Relaxed point defects in Ni2P (Fm-3m)

Each is one defect in a periodic cell, named by the atoms that it adds and removes. Nearby atoms may have rearranged, and its site needn't be the most stable one. Unless it was free, the lattice is the bulk crystal's, which may come from another functional.

One interstitial H atom (HNi32P16), relaxed in r2SCAN with the lattice free:
49
Lattice="-5.2096 5.2319 5.2319 -5.2096 -5.198 5.1979 5.2096 -5.198 5.1979" pbc="T T T"
Ni -1.305 -1.29 1.302
P 0.003 -2.586 2.599
P -2.601 0.014 2.611
Ni -3.868 -3.912 3.924
Ni -1.335 -3.912 3.924
Ni 1.288 -3.89 3.902
Ni -3.909 -1.283 3.911
Ni -1.294 -1.283 3.911
Ni -3.899 1.324 3.914
H -2.601 -4.569 4.581
P -5.207 -5.197 5.209
P 0.004 -5.197 5.209
P 2.608 -2.597 5.187
P -2.601 -2.502 5.257
Ni -3.902 -6.489 6.501
Ni -1.3 -6.489 6.501
Ni 1.311 -6.488 6.5
Ni -6.509 -3.886 6.507
Ni -3.914 -3.857 6.522
Ni -1.289 -3.857 6.522
Ni 1.306 -3.886 6.507
Ni 1.297 -1.299 6.481
Ni -3.913 -1.237 6.543
Ni -1.29 -1.237 6.543
Ni -6.503 1.333 6.527
Ni -3.904 1.343 6.521
P 0.003 -7.784 7.797
P -2.601 -5.172 7.798
P -5.206 -2.574 7.818
P 0.003 -2.574 7.818
P -2.601 0.057 7.841
Ni -1.281 -9.088 9.1
Ni -3.904 -6.475 9.099
Ni -1.299 -6.475 9.099
Ni -6.514 -3.874 9.112
Ni -3.899 -3.868 9.118
Ni -1.304 -3.868 9.118
Ni -6.499 -1.278 9.101
Ni -3.904 -1.263 9.13
Ni -1.299 -1.263 9.13
Ni 1.296 -1.278 9.101
P -5.206 -5.164 10.408
P 0.003 -5.164 10.408
P -7.811 -2.554 10.416
P -2.601 -2.565 10.428
Ni -1.29 -6.497 11.679
Ni -6.509 -3.855 11.719
Ni -3.909 -3.865 11.725
P -2.601 -5.211 12.944
